Relaxed point defects in SnSO5 (C2/c)

Each is one defect in a periodic cell, named by the atoms that it adds and removes. Nearby atoms may have rearranged, and its site needn't be the most stable one. Unless it was free, the lattice is the bulk crystal's, which may come from another functional.

One interstitial S atom (O50S11Sn10, charge +3, atomic moments summing to 0.8 μB), loosely relaxed in r2SCAN:
71
Lattice="-6.6676 -4.1436 6.2777 -7.288 -4.1436 -6.4949 3.1787 -8.2873 -6.332" pbc="T T T"
S -4.915 -11.04 -11.255
O -4.195 -11.886 -10.29
O -7.182 -12.873 -9.071
O -3.732 -8.849 -8.934
O -2.037 -10.541 -8.705
S -6.522 -13.775 -8.115
O -6.505 -8.989 -8.078
S -3.012 -9.702 -8.002
O 0.356 -9.218 -7.814
O -7.52 -14.59 -7.423
O -4.008 -10.608 -7.296
O -5.819 -12.923 -7.097
O -2.352 -8.897 -6.966
Sn -7.291 -8.228 -6.498
Sn -0.344 -8.241 -6.318
O -8.705 -11.895 -5.913
O -5.257 -7.855 -5.8
O -10.603 -14.364 -5.717
O 1.644 -7.766 -5.707
O -3.615 -6.082 -5.71
O -7.003 -10.201 -5.604
O -0.281 -10.223 -5.364
S -7.986 -11.079 -4.929
O -8.116 -7.498 -4.905
S -4.566 -6.888 -4.928
O -4.417 -11.656 -4.835
O -1.174 -7.477 -4.785
S -3.908 -10.209 -4.66
O -5.575 -6.032 -4.293
O -2.399 -10.361 -4.091
O -8.943 -10.283 -4.145
O -7.243 -11.988 -4.022
O 1.396 -6.05 -4.045
O -3.824 -7.651 -3.896
Sn -5.368 -4.122 -3.397
Sn -8.759 -8.319 -3.306
Sn -5.494 -12.605 -3.083
Sn -1.811 -7.959 -3.062
O -6.779 -8.841 -2.701
O -3.406 -4.545 -2.564
O -12.202 -10.433 -2.54
O -8.704 -6.307 -2.479
O -5.19 -10.63 -2.401
O -1.625 -6.117 -2.261
O -6.102 -5.082 -1.894
O -9.635 -9.028 -1.774
S -6.149 -9.697 -1.692
O -2.699 -8.955 -1.679
S -2.709 -5.353 -1.567
O -7.175 -10.522 -1.028
O -12.469 -8.653 -0.952
O -3.63 -6.286 -0.899
O -0.159 -2.12 -0.817
O -5.42 -8.89 -0.732
O -2.047 -4.491 -0.579
Sn -7.001 -4.334 -0.415
Sn -10.485 -8.258 -0.23
Sn -3.438 -8.26 -0.02
O -8.452 -7.694 0.442
O -5.046 -3.71 0.459
O -6.769 -5.991 0.761
O -11.194 -7.457 1.362
S -7.773 -6.875 1.433
O -4.265 -7.497 1.539
S -4.323 -2.969 1.463
O -8.782 -5.982 2.081
O -7.087 -7.676 2.432
O -3.75 -3.734 2.526
Sn -5.076 -8.259 3.112
O -6.665 -4.662 3.675
S -5.882 -5.455 4.675

S in place of one O atom (O49S11Sn10, charge +6), loosely relaxed in r2SCAN:
70
Lattice="-6.6676 -4.1436 6.2777 -7.288 -4.1436 -6.4949 3.1787 -8.2873 -6.332" pbc="T T T"
S -5.049 -10.979 -11.212
O -4.347 -11.881 -10.3
Sn -5.855 -8.496 -9.281
O -7.301 -13.086 -9.213
O -3.853 -8.721 -9.102
O -2.132 -10.38 -8.86
S -6.592 -13.707 -8.096
S -3.07 -9.554 -8.107
O 0.476 -9.1 -8.068
O -6.797 -9.183 -7.792
O -4.058 -10.344 -7.338
O -6.062 -12.619 -7.231
O -2.355 -8.645 -7.217
Sn -4.122 -12.345 -6.613
Sn -0.356 -8.294 -6.543
Sn -7.172 -8.122 -6.225
O -8.901 -12.113 -6.024
O 1.614 -7.556 -5.804
O -5.209 -7.779 -5.738
O -10.678 -14.149 -5.464
O -7.417 -10.254 -5.526
O -3.546 -6.065 -5.424
S -8.269 -11.279 -5.032
O -4.777 -11.717 -4.897
O -1.124 -7.652 -4.903
O -8.246 -7.531 -4.808
S -4.55 -6.881 -4.744
O -2.12 -10.597 -4.557
O -9.856 -10.08 -4.595
O -5.59 -6.08 -4.075
O 1.246 -6.039 -3.957
O -7.993 -11.82 -3.76
O -3.885 -7.75 -3.739
Sn -1.985 -8.661 -3.555
Sn -5.56 -4.041 -3.365
Sn -5.105 -12.574 -3.208
Sn -8.689 -8.045 -3.022
O -6.776 -8.844 -2.771
O -3.438 -4.832 -2.694
O -12.101 -10.671 -2.417
O -5.139 -10.561 -2.412
O -8.56 -6.144 -2.27
O -1.807 -6.554 -2.091
O -2.6 -9.436 -1.908
S -6.146 -9.719 -1.765
S -2.432 -5.305 -1.825
S -13.03 -9.71 -1.731
O -9.577 -9.057 -1.677
O -6.057 -4.686 -1.612
O -7.162 -10.476 -1.043
O -10.616 -6.319 -0.982
O -12.31 -8.905 -0.768
O -5.451 -8.807 -0.779
O -2.021 -4.48 -0.75
O -0.144 -2.202 -0.847
Sn -3.461 -8.644 -0.437
Sn -10.353 -8.286 -0.081
O -3.863 -6.587 -0.067
O -8.338 -7.821 0.541
O -6.792 -5.964 0.604
O -3.205 -2.11 0.623
O -4.283 -4.293 0.703
S -3.966 -5.923 1.316
O -11.213 -7.487 1.45
S -7.544 -6.951 1.399
S -3.988 -2.944 1.508
O -6.53 -7.814 2.072
O -8.397 -6.296 2.407
O -3.402 -3.376 2.76
O -6.339 -4.691 3.732
